Relaxed structures: I4/mmm Pt2Si(101) on Fd-3m Ge(111)

1 cell of Pt2Si(101) on 1 of Ge(111), with [010] along [10-1]; the film is strained by +1.6% and −2.9% in the plane and +0.8% along its normal. The learned potential PET-MAD placed the film on the substrate, for up to three pairs of terminations. DFT then relaxed up to 6 Å on each side of the interface, with the rest of the substrate held and the rest of the film rigid, and the same atoms of each slab alone.

The strained slab of I4/mmm Pt2Si(101) alone (8 Pt and 4 Si atoms), relaxed in r2SCAN+rVV10:
12
Lattice="4.0008 0 0 -2.0004 3.4648 0 0 0 25.6" pbc="T T F"
Pt -0.015 2.31 7.28
Si 3.987 0.002 7.805
Pt 1.987 1.157 8.734
Pt 3.987 0.011 10.33
Si 1.99 1.167 11.156
Pt -0.01 2.324 11.975
Pt 1.99 1.296 13.625
Si -0.01 2.454 14.443
Pt -0.01 0.156 15.271
Pt -0.012 2.474 16.859
Si -0.013 0.163 17.824
Pt 1.987 1.318 18.332
